Relaxed surfaces of ReAu11Sb12Te6Bi6 (P-3)

Miller indices refer to the conventional cell with roughly a = 9.6 Å, c = 11.9 Å. A slab's termination, or an adsorbate's site, needn't be the most stable one. Unless it was free, the lattice is the bulk crystal's, which may come from another functional.

A (10-11) slab (22 Au, 12 Bi, 2 Re, 24 Sb and 12 Te atoms), relaxed in r2SCAN with the first 36 atoms held:
72
Lattice="9.553 0 0 4.7765 14.595 0 0 0 26.587" pbc="T T F"
Te 8.464 10.025 10.606
Sb 8.38 0.256 10.733
Bi 3.541 5.092 10.666
Sb 4.776 8.781 10.725
Sb 9.553 13.676 10.745
Sb 9.553 3.955 10.752
Au 2.38 2.618 11.532
Au 7.15 2.641 11.499
Au 7.165 7.561 11.559
Au 11.941 7.561 11.559
Au 7.179 12.481 11.619
Au 11.95 12.504 11.586
Sb 1.173 0.27 12.385
Sb 4.776 1.446 12.373
Sb 9.553 6.341 12.393
Sb 4.776 11.166 12.366
Te 5.865 5.096 12.511
Bi 10.789 10.029 12.451
Bi 8.402 2.746 14.076
Bi 7.166 8.899 14.094
Sb 8.337 12.507 14.14
Sb 11.941 13.671 14.12
Te 2.539 3.968 14.15
Te 3.628 7.532 14.23
Au 4.8 0.288 14.919
Au 9.553 0.261 14.905
Re 4.776 5.216 14.967
Au 9.553 5.216 14.967
Au 4.753 10.144 15.015
Au 9.553 10.17 15.028
Te 5.925 2.899 15.704
Bi 2.387 1.533 15.839
Te 7.014 6.463 15.783
Sb 11.942 11.356 15.813
Sb 5.993 12.52 15.793
Bi 10.704 7.686 15.858
Bi 3.893 7.644 7.116
Sb 8.65 2.911 7.198
Sb 2.596 4.073 7.218
Te 7.457 9.031 7.233
Bi 12.105 14.038 7.218
Te 8.628 12.456 7.401
Au 4.893 5.202 8.141
Au 9.816 5.172 8.2
Au 4.959 0.439 8.329
Au 9.688 0.596 8.294
Au 4.973 9.999 8.25
Re 9.599 10.131 8.325
Te 11.987 11.311 8.517
Te 10.868 7.769 8.552
Sb 6.228 2.843 8.749
Sb 2.554 1.716 8.815
Bi 7.308 6.477 8.787
Bi 6.077 12.588 8.874
Te 3.926 5.484 17.561
Bi 8.636 0.679 17.693
Sb 9.788 4.398 17.671
Sb 5.058 9.286 17.732
Sb 8.703 10.409 17.727
Sb 9.874 14.127 17.688
Au 12.243 12.755 18.222
Au 7.471 12.866 18.215
Au 2.716 3.118 18.312
Au 7.39 3.235 18.274
Au 7.468 8.028 18.296
Au 2.66 8.089 18.272
Sb 9.817 6.902 19.135
Te 1.628 0.693 19.246
Sb 5.126 2 19.207
Sb 11.196 10.425 19.223
Sb 5.092 11.787 19.152
Bi 6.332 5.621 19.357

A (10-11) slab (22 Au, 12 Bi, 2 Re, 24 Sb and 12 Te atoms), relaxed in r2SCAN with the first 30 atoms held:
72
Lattice="9.553 0 0 4.7765 14.595 0 0 0 28.0913" pbc="T T F"
Bi 8.317 0.402 12.231
Te 3.688 5.336 12.171
Sb 9.553 4.091 12.289
Sb 4.776 8.986 12.31
Sb 8.38 10.162 12.297
Sb 9.553 13.861 12.316
Au 2.388 2.871 13.123
Au 7.165 2.871 13.123
Au 7.173 7.814 13.15
Au 7.15 12.546 13.063
Au 11.933 12.523 13.096
Au 11.956 7.791 13.183
Sb 9.553 6.477 13.93
Sb 10.726 10.176 13.949
Sb 4.776 11.351 13.937
Sb 4.776 1.651 13.957
Bi 6.012 5.34 14.016
Te 1.089 0.406 14.076
Bi 8.402 12.652 15.64
Bi 2.389 4.21 15.658
Sb 3.56 7.818 15.704
Sb 7.164 8.981 15.684
Te 12.092 13.874 15.714
Te 8.404 2.843 15.794
Au 4.776 0.526 16.531
Re 9.553 0.526 16.531
Au 4.8 10.193 16.483
Au 9.553 10.167 16.469
Au 4.776 5.481 16.593
Au 9.53 5.455 16.579
Te 6.241 5.158 7.494
Bi 8.334 3.259 8.548
Te 2.55 4.32 8.822
Bi 7.346 9.207 8.815
Sb 8.611 12.775 8.755
Sb 12.087 14.001 8.786
Te 3.805 7.777 8.871
Au 9.595 0.479 9.703
Re 4.813 5.408 9.739
Au 4.966 0.462 9.793
Au 4.947 10.279 9.846
Au 9.671 10.489 9.839
Au 9.682 5.396 9.858
Sb 6.2 12.666 10.307
Bi 2.42 1.782 10.367
Te 6.023 3.03 10.351
Bi 10.881 7.926 10.437
Sb 12.085 11.621 10.367
Te 7.169 6.713 10.499
Te 2.291 1.733 17.236
Te 5.878 12.839 17.209
Sb 7.173 6.604 17.32
Sb 10.655 7.827 17.298
Bi 5.878 2.981 17.409
Bi 11.919 10.899 18.072
Te 8.803 0.993 19.126
Sb 9.972 4.649 19.249
Sb 5.282 9.553 19.185
Sb 9.833 14.296 19.162
Sb 4.054 5.706 19.267
Bi 8.818 10.689 19.279
Au 2.951 8.228 19.384
Au 7.575 8.138 19.634
Au 12.327 13.2 19.612
Au 7.391 13.188 19.717
Au 2.804 3.346 19.8
Au 7.572 3.469 19.772
Sb 10.085 7.345 20.364
Sb 5.16 2.245 20.597
Sb 5.061 12.053 20.619
Sb 6.564 5.797 20.702
Bi 1.648 0.987 20.894

A (10-12) slab (33 Au, 18 Bi, 3 Re, 36 Sb and 18 Te atoms), relaxed in r2SCAN with the first 42 atoms held:
108
Lattice="9.553 0 0 0 20.4536 0 0 0 28.6455" pbc="T T F"
Au 0.023 2.437 11.622
Au 4.776 2.417 11.6
Bi 3.625 5.037 11.646
Sb 5.993 20.372 11.659
Te 7.316 6.164 12.123
Sb 4.776 16.451 12.148
Bi 6.012 12.445 12.541
Au 7.173 15.066 12.55
Sb 8.38 17.564 12.528
Au 2.403 15.033 12.573
Sb 0 13.545 12.84
Bi 7.164 3.305 12.904
Te 1.149 4.639 13.232
Re 0 7.068 13.309
Au 4.776 7.068 13.309
Te 8.404 9.498 13.386
Bi 2.389 10.832 13.714
Sb 0 0.591 13.778
Au 7.15 19.557 14.044
Bi 3.541 1.692 14.076
Sb 1.173 17.026 14.09
Au 2.38 19.524 14.068
Te 2.237 7.972 14.494
Sb 4.776 18.139 14.47
Bi 5.928 9.1 14.972
Au 4.776 11.719 15.018
Au 9.53 11.699 14.996
Sb 3.56 14.218 14.959
Sb 7.164 15.322 15.328
Sb 4.776 5.15 15.361
Au 2.388 3.722 15.741
Au 7.165 3.722 15.741
Te 8.464 6.363 15.664
Te 5.865 1.081 15.817
Sb 0 2.294 16.121
Sb 7.165 12.575 16.153
Sb 1.216 13.679 16.522
Au 0 16.178 16.463
Au 4.8 16.198 16.485
Bi 8.402 18.798 16.509
Sb 0 9.759 17.011
Te 2.539 19.925 16.987
Sb 8.839 1.99 7.48
Bi 1.08 19.009 7.519
Sb 2.94 3.72 7.571
Te 2.395 13.043 7.605
Au 1.846 1.272 7.928
Sb 3.946 19.926 7.931
Bi 2.974 10.113 8.129
Au 6.369 0.783 8.185
Te 5.612 11.383 8.172
Te 3.821 16.197 8.474
Bi 7.105 18.267 8.537
Sb 4.394 6.988 8.838
Au 0.04 13.631 8.929
Re 4.738 13.761 8.862
Sb 5.409 3.226 8.997
Bi 8.02 8.183 9.066
Au 6.744 5.621 9.223
Au 1.955 5.544 9.28
Sb 9.114 4.177 9.397
Te 7.104 14.75 9.51
Bi 1.261 15.941 9.978
Sb 8.401 0.432 10.077
Au 0 18.427 10.132
Au 4.699 18.4 10.161
Sb 2.394 1.555 10.589
Sb 9.398 11.564 10.621
Te 0.841 7.648 10.789
Au 6.971 10.185 10.827
Au 2.292 10.234 10.869
Te 3.621 13.049 10.995
Sb 4.632 8.788 11.11
Sb 2.359 19.246 11.313
Bi 1.297 5.733 17.398
Au 7.267 8.204 17.421
Au 2.433 8.382 17.407
Sb 3.563 10.963 17.477
Sb 4.816 6.895 17.661
Bi 2.343 17.064 17.691
Te 5.909 18.338 17.996
Re 4.791 0.236 18.134
Au 0.024 0.324 18.178
Te 3.54 2.633 18.42
Bi 7.177 3.81 18.684
Sb 4.972 14.586 18.807
Au 7.12 12.783 18.945
Au 2.484 13.176 18.898
Bi 8.579 15.377 19.138
Sb 0.121 11.643 19.312
Te 7.021 1.017 19.437
Sb 7.046 9.856 19.569
Au 4.687 4.773 19.708
Au 0.141 4.516 19.756
Sb 8.252 6.835 19.973
Bi 1.28 1.905 20.165
Sb 2.349 8.154 20.23
Bi 4.604 11.61 20.203
Au 7.341 17.592 20.292
Sb 0.127 18.893 20.284
Au 9.492 9.184 20.475
Au 2.586 17.572 20.474
Te 3.776 20.009 20.534
Au 4.878 8.747 20.743
Te 1.48 15.051 20.754
Sb 2.352 5.423 20.991
Sb 5.043 16.395 21.073
Sb 5.912 6.375 21.49

A (10-10) slab (22 Au, 12 Bi, 2 Re, 24 Sb and 12 Te atoms), relaxed in r2SCAN with the first 32 atoms held:
72
Lattice="9.553 0 0 0 12.0238 0 0 0 30.2668" pbc="T T F"
Bi 1.151 2.54 12.113
Sb 8.38 5.538 12.103
Te 7.014 1.491 12.744
Au 0 0 12.779
Re 4.776 0 12.779
Sb 4.776 4.577 12.779
Sb 4.776 7.447 12.779
Te 2.539 10.533 12.814
Bi 8.402 9.484 13.445
Sb 1.173 6.486 13.455
Au 7.173 4.087 14.136
Au 2.403 4.087 14.176
Te 3.688 1.491 14.734
Te 5.925 10.533 14.699
Sb 0 0.532 15.537
Sb 0 3.428 15.537
Au 0 7.907 15.537
Au 4.8 7.937 15.533
Sb 7.164 6.486 15.562
Bi 2.387 9.484 15.586
Sb 3.56 5.538 16.238
Bi 6.012 2.54 16.251
Au 2.388 0 16.915
Au 7.165 0 16.915
Sb 1.216 6.486 17.593
Bi 8.317 9.484 17.58
Bi 2.389 2.54 18.245
Au 4.776 4.117 18.294
Au 9.53 4.087 18.298
Sb 7.165 5.538 18.269
Sb 4.776 8.596 18.294
Sb 4.776 11.492 18.294
Sb 3.024 6.713 7.163
Sb 4.662 0.506 7.445
Bi 7.719 9.514 7.394
Sb 4.146 3.397 7.475
Sb 8.66 5.367 7.73
Au 5.332 8.159 7.734
Bi 1.326 2.592 7.78
Au 0.572 7.665 7.754
Au 2.315 0.088 8.807
Au 6.978 11.969 8.799
Bi 3.052 9.359 9.032
Sb 6.372 6.234 9.27
Sb 2.536 5.634 9.809
Bi 7.252 2.565 9.899
Au 0.179 4.132 9.973
Sb 9.447 11.618 9.999
Au 4.812 4.055 10.088
Sb 9.336 8.769 10.077
Te 5.673 10.427 10.82
Te 3.658 1.53 10.935
Au 2.347 7.935 11.425
Au 7.082 7.901 11.43
Te 8.236 1.413 19.142
Te 1.045 10.516 19.078
Au 2.442 7.953 19.625
Au 7.108 7.907 19.705
Sb 3.834 5.59 20.411
Bi 5.4 2.221 20.613
Sb 0.059 7.516 20.893
Sb 0.238 4.567 21.028
Au 4.375 11.505 21.035
Re 9.239 11.803 20.961
Au 2.65 3.324 21.216
Te 6.969 10.315 21.242
Te 2.035 0.791 21.843
Au 7.341 3.964 21.896
Sb 6.166 6.354 21.88
Bi 3.326 9.098 22.083
Te 7.918 1.429 22.691
Te 0.476 9.826 22.744

A (0001) slab (22 Au, 12 Bi, 2 Re, 24 Sb and 12 Te atoms), relaxed in r2SCAN with the first 30 atoms held:
72
Lattice="9.553 0 0 0 16.5463 0 0 0 26.5438" pbc="T T F"
Sb 1.216 3.459 11.206
Sb 7.164 5.49 11.206
Sb 1.173 7.597 11.206
Sb 5.993 11.732 11.206
Sb 2.388 13.763 11.206
Sb 5.949 15.87 11.206
Sb 0 0 12.167
Sb 4.776 8.273 12.167
Au 0 5.515 12.627
Au 4.776 13.789 12.627
Au 2.373 1.397 12.657
Au 7.156 1.357 12.657
Au 4.8 5.519 12.657
Au 2.38 9.63 12.657
Au 7.15 9.671 12.657
Au 0.023 13.792 12.657
Sb 4.776 2.758 13.316
Sb 0 11.031 13.316
Bi 8.317 3.472 14.204
Bi 2.387 5.467 14.204
Bi 8.402 7.607 14.204
Bi 3.541 11.746 14.204
Bi 7.164 13.74 14.204
Bi 3.625 15.88 14.204
Te 1.089 1.955 15.253
Te 5.925 6.353 15.253
Te 2.539 8.239 15.253
Te 5.865 10.228 15.253
Te 1.149 14.626 15.253
Te 7.316 16.512 15.253
Bi 8.003 4.256 7.228
Sb 1.326 4.773 7.27
Bi 0.213 8.317 7.528
Bi 2.469 2.026 7.601
Sb 4.726 13.96 7.935
Au 7.932 6.496 8.786
Au 2.274 6.845 8.807
Au 4.693 11.47 8.846
Au 2.407 15.074 8.793
Au 0.024 2.495 8.917
Au 7.023 14.98 8.906
Au 4.667 2.678 9.222
Au 9.497 10.696 9.151
Sb 9.46 16.282 9.202
Sb 4.394 8.702 9.258
Sb 7.171 2.793 10.19
Sb 3.56 4.929 10.231
Sb 2.388 10.96 10.209
Sb 8.419 12.929 10.214
Sb 8.174 8.679 10.279
Sb 3.499 0.463 10.354
Sb 4.785 2.815 16.27
Sb 9.535 10.999 16.272
Au 4.777 0.057 16.744
Au 2.348 4.119 16.669
Au 7.218 4.093 16.742
Re 4.745 8.162 16.743
Au 9.476 8.259 16.739
Au 2.347 12.365 16.718
Re 0.004 16.533 16.68
Au 7.141 12.404 16.807
Sb 4.746 13.843 17.151
Sb 0.035 5.533 17.355
Te 3.555 6.225 18.109
Te 2.228 16.535 18.246
Te 8.374 1.879 18.282
Te 6.987 8.341 18.286
Te 3.716 10.12 18.331
Te 8.407 14.657 18.278
Bi 6.302 16.525 19.124
Bi 6.338 11.056 19.166
Bi 2.632 13.781 19.18

A (10-11) slab with CO2H added as an adsorbate (22 Au, 12 Bi, 1 C, 1 H, 2 O, 2 Re, 24 Sb and 12 Te atoms), relaxed in r2SCAN with the first 54 atoms held:
76
Lattice="9.553 0 0 4.7765 14.595 0 0 0 26.587" pbc="T T F"
Bi 6.332 5.621 5.98
Te 1.628 0.693 6.091
Sb 5.126 2 6.13
Sb 11.196 10.425 6.114
Sb 9.817 6.902 6.202
Sb 5.092 11.787 6.185
Au 2.716 3.118 7.025
Au 7.468 8.028 7.041
Au 7.39 3.235 7.063
Au 2.66 8.089 7.065
Au 12.243 12.755 7.115
Au 7.471 12.866 7.122
Bi 8.636 0.679 7.644
Sb 5.058 9.286 7.605
Sb 8.703 10.409 7.61
Sb 9.874 14.127 7.649
Sb 9.788 4.398 7.666
Te 3.926 5.484 7.776
Bi 2.387 1.533 9.498
Bi 10.704 7.686 9.479
Sb 11.942 11.356 9.524
Sb 5.993 12.52 9.544
Te 5.925 2.899 9.633
Te 7.014 6.463 9.554
Au 4.753 10.144 10.322
Au 9.553 10.17 10.309
Au 4.8 0.288 10.418
Au 9.553 0.261 10.432
Re 4.776 5.216 10.37
Au 9.553 5.216 10.37
Te 3.628 7.532 11.107
Te 2.539 3.968 11.187
Bi 7.166 8.899 11.243
Sb 8.337 12.507 11.197
Sb 11.941 13.671 11.217
Bi 8.402 2.746 11.261
Te 5.865 5.096 12.826
Sb 9.553 6.341 12.944
Bi 10.789 10.029 12.886
Sb 1.173 0.27 12.952
Sb 4.776 1.446 12.964
Sb 4.776 11.166 12.971
Au 7.179 12.481 13.718
Au 2.38 2.618 13.805
Au 7.15 2.641 13.838
Au 7.165 7.561 13.778
Au 11.941 7.561 13.778
Au 11.95 12.504 13.751
Sb 8.38 0.256 14.604
Sb 9.553 3.955 14.585
Sb 4.776 8.781 14.612
Sb 9.553 13.676 14.592
Bi 3.541 5.092 14.671
Te 8.464 10.025 14.731
Sb 2.586 1.743 16.539
Te 12 11.362 16.549
Bi 6.154 12.61 16.471
Sb 6.231 2.831 16.583
Bi 7.271 6.534 16.559
Te 10.866 7.756 16.629
Au 4.992 0.423 17.022
Au 9.733 0.592 17.023
Au 9.816 5.183 17.097
Au 5.005 10.063 17.063
Au 4.88 5.243 17.183
Re 9.706 10.113 17.194
Te 8.66 12.5 17.991
Sb 8.677 2.895 18.092
Sb 2.6 4.117 18.118
Bi 12.165 13.973 18.063
Bi 3.799 7.779 18.203
Te 7.434 9.031 18.157
C 10.564 9.9 19.117
O 11.614 9.323 19.453
O 9.878 10.459 20.16
H 10.393 10.252 20.959

A (10-11) slab with CO2H added as an adsorbate (22 Au, 12 Bi, 1 C, 1 H, 2 O, 2 Re, 24 Sb and 12 Te atoms), relaxed in r2SCAN with the first 54 atoms held:
76
Lattice="9.553 0 0 4.7765 14.595 0 0 0 26.587" pbc="T T F"
Bi 6.332 5.621 5.98
Te 1.628 0.693 6.091
Sb 5.126 2 6.13
Sb 11.196 10.425 6.114
Sb 9.817 6.902 6.202
Sb 5.092 11.787 6.185
Au 2.716 3.118 7.025
Au 7.468 8.028 7.041
Au 7.39 3.235 7.063
Au 2.66 8.089 7.065
Au 12.243 12.755 7.115
Au 7.471 12.866 7.122
Bi 8.636 0.679 7.644
Sb 5.058 9.286 7.605
Sb 8.703 10.409 7.61
Sb 9.874 14.127 7.649
Sb 9.788 4.398 7.666
Te 3.926 5.484 7.776
Bi 2.387 1.533 9.498
Bi 10.704 7.686 9.479
Sb 11.942 11.356 9.524
Sb 5.993 12.52 9.544
Te 5.925 2.899 9.633
Te 7.014 6.463 9.554
Au 4.753 10.144 10.322
Au 9.553 10.17 10.309
Au 4.8 0.288 10.418
Au 9.553 0.261 10.432
Re 4.776 5.216 10.37
Au 9.553 5.216 10.37
Te 3.628 7.532 11.107
Te 2.539 3.968 11.187
Bi 7.166 8.899 11.243
Sb 8.337 12.507 11.197
Sb 11.941 13.671 11.217
Bi 8.402 2.746 11.261
Te 5.865 5.096 12.826
Sb 9.553 6.341 12.944
Bi 10.789 10.029 12.886
Sb 1.173 0.27 12.952
Sb 4.776 1.446 12.964
Sb 4.776 11.166 12.971
Au 7.179 12.481 13.718
Au 2.38 2.618 13.805
Au 7.15 2.641 13.838
Au 7.165 7.561 13.778
Au 11.941 7.561 13.778
Au 11.95 12.504 13.751
Sb 8.38 0.256 14.604
Sb 9.553 3.955 14.585
Sb 4.776 8.781 14.612
Sb 9.553 13.676 14.592
Bi 3.541 5.092 14.671
Te 8.464 10.025 14.731
Sb 2.581 1.747 16.545
Bi 6.133 12.605 16.466
Sb 6.229 2.819 16.585
Bi 7.241 6.516 16.553
Te 10.837 7.747 16.597
Te 11.985 11.36 16.561
Au 4.993 0.422 17.027
Au 9.733 0.587 17.025
Au 9.796 5.174 17.097
Au 4.971 10.073 17.065
Au 4.853 5.231 17.188
Re 9.701 10.091 17.213
Te 8.643 12.504 17.979
Sb 8.671 2.883 18.098
Sb 2.58 4.119 18.126
Te 7.405 9.014 18.141
Bi 12.163 13.976 18.073
Bi 3.72 7.839 18.233
C 10.598 9.835 19.125
O 11.662 9.243 19.41
H 9.211 10.804 19.987
O 10.018 10.336 20.245

A (10-11) slab with CO2H added as an adsorbate (22 Au, 12 Bi, 1 C, 1 H, 2 O, 2 Re, 24 Sb and 12 Te atoms), relaxed in r2SCAN with the first 54 atoms held:
76
Lattice="9.553 0 0 4.7765 14.595 0 0 0 26.587" pbc="T T F"
Bi 6.332 5.621 5.98
Te 1.628 0.693 6.091
Sb 5.126 2 6.13
Sb 11.196 10.425 6.114
Sb 9.817 6.902 6.202
Sb 5.092 11.787 6.185
Au 2.716 3.118 7.025
Au 7.468 8.028 7.041
Au 7.39 3.235 7.063
Au 2.66 8.089 7.065
Au 12.243 12.755 7.115
Au 7.471 12.866 7.122
Bi 8.636 0.679 7.644
Sb 5.058 9.286 7.605
Sb 8.703 10.409 7.61
Sb 9.874 14.127 7.649
Sb 9.788 4.398 7.666
Te 3.926 5.484 7.776
Bi 2.387 1.533 9.498
Bi 10.704 7.686 9.479
Sb 11.942 11.356 9.524
Sb 5.993 12.52 9.544
Te 5.925 2.899 9.633
Te 7.014 6.463 9.554
Au 4.753 10.144 10.322
Au 9.553 10.17 10.309
Au 4.8 0.288 10.418
Au 9.553 0.261 10.432
Re 4.776 5.216 10.37
Au 9.553 5.216 10.37
Te 3.628 7.532 11.107
Te 2.539 3.968 11.187
Bi 7.166 8.899 11.243
Sb 8.337 12.507 11.197
Sb 11.941 13.671 11.217
Bi 8.402 2.746 11.261
Te 5.865 5.096 12.826
Sb 9.553 6.341 12.944
Bi 10.789 10.029 12.886
Sb 1.173 0.27 12.952
Sb 4.776 1.446 12.964
Sb 4.776 11.166 12.971
Au 7.179 12.481 13.718
Au 2.38 2.618 13.805
Au 7.15 2.641 13.838
Au 7.165 7.561 13.778
Au 11.941 7.561 13.778
Au 11.95 12.504 13.751
Sb 8.38 0.256 14.604
Sb 9.553 3.955 14.585
Sb 4.776 8.781 14.612
Sb 9.553 13.676 14.592
Bi 3.541 5.092 14.671
Te 8.464 10.025 14.731
Bi 6.092 12.612 16.432
Sb 2.584 1.741 16.534
Bi 7.301 6.506 16.543
Te 11.962 11.343 16.495
Sb 6.224 2.838 16.586
Te 10.865 7.751 16.703
Au 4.967 0.431 17.025
Au 9.709 0.619 16.988
Au 9.815 5.174 17.121
Au 4.965 10.048 17.055
Re 9.623 10.151 17.108
Au 4.893 5.223 17.189
Te 8.586 12.518 17.94
Bi 12.129 13.943 18.032
Sb 8.655 2.897 18.115
Sb 2.6 4.094 18.123
Te 7.379 9.025 18.11
Bi 3.856 7.679 18.177
O 10.375 9.948 19.094
O 11.091 11.999 19.722
C 10.897 10.792 19.901
H 11.187 10.339 20.865

A (10-11) slab with CO2H added as an adsorbate (22 Au, 12 Bi, 1 C, 1 H, 2 O, 2 Re, 24 Sb and 12 Te atoms), relaxed in r2SCAN with the first 54 atoms held:
76
Lattice="9.553 0 0 4.7765 14.595 0 0 0 26.587" pbc="T T F"
Bi 6.332 5.621 5.98
Te 1.628 0.693 6.091
Sb 5.126 2 6.13
Sb 11.196 10.425 6.114
Sb 9.817 6.902 6.202
Sb 5.092 11.787 6.185
Au 2.716 3.118 7.025
Au 7.468 8.028 7.041
Au 7.39 3.235 7.063
Au 2.66 8.089 7.065
Au 12.243 12.755 7.115
Au 7.471 12.866 7.122
Bi 8.636 0.679 7.644
Sb 5.058 9.286 7.605
Sb 8.703 10.409 7.61
Sb 9.874 14.127 7.649
Sb 9.788 4.398 7.666
Te 3.926 5.484 7.776
Bi 2.387 1.533 9.498
Bi 10.704 7.686 9.479
Sb 11.942 11.356 9.524
Sb 5.993 12.52 9.544
Te 5.925 2.899 9.633
Te 7.014 6.463 9.554
Au 4.753 10.144 10.322
Au 9.553 10.17 10.309
Au 4.8 0.288 10.418
Au 9.553 0.261 10.432
Re 4.776 5.216 10.37
Au 9.553 5.216 10.37
Te 3.628 7.532 11.107
Te 2.539 3.968 11.187
Bi 7.166 8.899 11.243
Sb 8.337 12.507 11.197
Sb 11.941 13.671 11.217
Bi 8.402 2.746 11.261
Te 5.865 5.096 12.826
Sb 9.553 6.341 12.944
Bi 10.789 10.029 12.886
Sb 1.173 0.27 12.952
Sb 4.776 1.446 12.964
Sb 4.776 11.166 12.971
Au 7.179 12.481 13.718
Au 2.38 2.618 13.805
Au 7.15 2.641 13.838
Au 7.165 7.561 13.778
Au 11.941 7.561 13.778
Au 11.95 12.504 13.751
Sb 8.38 0.256 14.604
Sb 9.553 3.955 14.585
Sb 4.776 8.781 14.612
Sb 9.553 13.676 14.592
Bi 3.541 5.092 14.671
Te 8.464 10.025 14.731
Bi 6.101 12.632 16.447
Sb 2.549 1.723 16.543
Bi 7.242 6.488 16.53
Sb 6.214 2.787 16.6
Te 10.823 7.741 16.634
Te 11.953 11.353 16.578
Au 4.953 0.398 17.045
Au 4.942 10.104 17.038
Au 9.685 0.589 17.052
Au 9.79 5.153 17.115
Re 9.62 10.087 17.101
Au 4.852 5.175 17.175
Te 8.582 12.508 17.962
Sb 8.641 2.88 18.136
Sb 2.568 4.072 18.139
Bi 3.829 7.745 18.106
Te 7.347 9.017 18.08
Bi 12.124 13.957 18.107
O 10.182 10.11 19.186
O 11.838 8.688 19.824
C 10.936 9.528 20.016
H 10.751 9.821 21.063

A (10-11) slab with CO2H added as an adsorbate (22 Au, 12 Bi, 1 C, 1 H, 2 O, 2 Re, 24 Sb and 12 Te atoms), relaxed in r2SCAN with the first 54 atoms held:
76
Lattice="9.553 0 0 4.7765 14.595 0 0 0 26.587" pbc="T T F"
Sb 8.65 2.911 5.948
Bi 3.893 7.644 5.866
Sb 2.596 4.073 5.968
Te 7.457 9.031 5.983
Bi 12.105 14.038 5.968
Te 8.628 12.456 6.151
Au 4.893 5.202 6.891
Au 9.688 0.596 7.044
Au 9.816 5.172 6.95
Au 4.973 9.999 7
Au 4.959 0.439 7.079
Re 9.599 10.131 7.075
Te 10.868 7.769 7.302
Te 11.987 11.311 7.267
Sb 6.228 2.843 7.499
Bi 7.308 6.477 7.537
Sb 2.554 1.716 7.565
Bi 6.077 12.588 7.624
Bi 3.541 5.092 9.416
Te 8.464 10.025 9.356
Sb 8.38 0.256 9.483
Sb 9.553 3.955 9.502
Sb 4.776 8.781 9.475
Sb 9.553 13.676 9.495
Au 7.15 2.641 10.249
Au 2.38 2.618 10.282
Au 7.165 7.561 10.309
Au 11.941 7.561 10.309
Au 11.95 12.504 10.336
Au 7.179 12.481 10.369
Sb 1.173 0.27 11.135
Sb 4.776 1.446 11.123
Sb 9.553 6.341 11.143
Sb 4.776 11.166 11.116
Bi 10.789 10.029 11.201
Te 5.865 5.096 11.261
Bi 8.402 2.746 12.826
Bi 7.166 8.899 12.844
Te 2.539 3.968 12.9
Sb 8.337 12.507 12.89
Sb 11.941 13.671 12.87
Te 3.628 7.532 12.98
Au 4.8 0.288 13.669
Au 9.553 0.261 13.655
Re 4.776 5.216 13.717
Au 9.553 5.216 13.717
Au 4.753 10.144 13.765
Au 9.553 10.17 13.778
Te 5.925 2.899 14.454
Te 7.014 6.463 14.533
Sb 5.993 12.52 14.543
Bi 2.387 1.533 14.589
Bi 10.704 7.686 14.608
Sb 11.942 11.356 14.563
Te 3.86 5.479 16.284
Sb 9.785 4.402 16.423
Sb 9.889 14.131 16.433
Bi 8.673 0.64 16.45
Sb 5.062 9.328 16.467
Sb 8.754 10.509 16.482
Au 7.409 3.119 17.032
Au 2.672 8.134 17.012
Au 7.51 8.181 17.026
Au 12.25 12.751 16.986
Au 7.477 12.925 16.969
Au 2.724 3.103 17.075
Bi 6.453 5.61 17.895
Sb 9.837 6.963 17.854
Sb 5.104 11.813 17.898
Te 1.634 0.721 18.037
Sb 5.129 1.952 17.985
Sb 11.208 10.454 18.022
O 4.974 5.274 19.697
O 7.101 5.349 20.306
C 5.891 5.231 20.578
H 5.578 5.079 21.62

A (10-11) slab (22 Au, 12 Bi, 2 Re, 24 Sb and 12 Te atoms), relaxed in HSE06+D4 with the first 54 atoms held:
72
Lattice="9.553 0 0 4.7765 14.595 0 0 0 26.587" pbc="T T F"
Bi 6.332 5.621 5.98
Te 1.628 0.693 6.091
Sb 5.126 2 6.13
Sb 11.196 10.425 6.114
Sb 9.817 6.902 6.202
Sb 5.092 11.787 6.185
Au 2.716 3.118 7.025
Au 7.468 8.028 7.041
Au 7.39 3.235 7.063
Au 2.66 8.089 7.065
Au 12.243 12.755 7.115
Au 7.471 12.866 7.122
Bi 8.636 0.679 7.644
Sb 5.058 9.286 7.605
Sb 8.703 10.409 7.61
Sb 9.874 14.127 7.649
Sb 9.788 4.398 7.666
Te 3.926 5.484 7.776
Bi 2.387 1.533 9.498
Bi 10.704 7.686 9.479
Sb 11.942 11.356 9.524
Sb 5.993 12.52 9.544
Te 5.925 2.899 9.633
Te 7.014 6.463 9.554
Au 4.753 10.144 10.322
Au 9.553 10.17 10.309
Au 4.8 0.288 10.418
Au 9.553 0.261 10.432
Re 4.776 5.216 10.37
Au 9.553 5.216 10.37
Te 3.628 7.532 11.107
Te 2.539 3.968 11.187
Bi 7.166 8.899 11.243
Sb 8.337 12.507 11.197
Sb 11.941 13.671 11.217
Bi 8.402 2.746 11.261
Te 5.865 5.096 12.826
Sb 9.553 6.341 12.944
Bi 10.789 10.029 12.886
Sb 1.173 0.27 12.952
Sb 4.776 1.446 12.964
Sb 4.776 11.166 12.971
Au 7.179 12.481 13.718
Au 2.38 2.618 13.805
Au 7.15 2.641 13.838
Au 7.165 7.561 13.778
Au 11.941 7.561 13.778
Au 11.95 12.504 13.751
Sb 8.38 0.256 14.604
Sb 9.553 3.955 14.585
Sb 4.776 8.781 14.612
Sb 9.553 13.676 14.592
Bi 3.541 5.092 14.671
Te 8.464 10.025 14.731
Sb 2.681 1.795 16.44
Bi 6.212 12.668 16.412
Sb 6.346 2.918 16.512
Bi 7.442 6.556 16.464
Te 10.99 7.864 16.605
Te 12.072 11.391 16.585
Au 5.051 0.538 16.906
Au 0.298 0.675 16.934
Re 9.723 10.187 16.914
Au 9.971 5.316 16.992
Au 5.148 10.104 16.973
Au 5.054 5.285 17.088
Te 8.764 12.486 17.842
Bi 12.212 14.102 17.874
Sb 8.833 3.005 17.959
Sb 2.718 4.193 17.956
Bi 4.027 7.747 18.007
Te 7.625 9.075 18.036
